Relaxed structures: AlSb/InAs on InP0.5625Sb0.4375(001)

Each layer is strained to the substrate's lattice, and an alloy is one quasirandom cell.

A superlattice of the two layers (Al6As6In6Sb6), relaxed in r2SCAN:
24
Lattice="4.36 0 0 0 4.36 0 0 0 36.47" pbc="T T T"
Al 0 0 0.782
Sb 2.18 0 2.314
Al 2.18 2.18 3.849
Sb 0 2.18 5.39
Al 0 0 6.929
Sb 2.18 0 8.469
Al 2.18 2.18 10.008
Sb 0 2.18 11.548
Al 0 0 13.087
Sb 2.18 0 14.627
Al 2.18 2.18 16.169
Sb 0 2.18 17.687
In 0 0 19.428
As 2.18 0 20.933
In 2.18 2.18 22.438
As 0 2.18 23.939
In 0 0 25.442
As 2.18 0 26.944
In 2.18 2.18 28.446
As 0 2.18 29.948
In 0 0 31.449
As 2.18 0 32.952
In 2.18 2.18 34.453
As 0 2.18 35.977
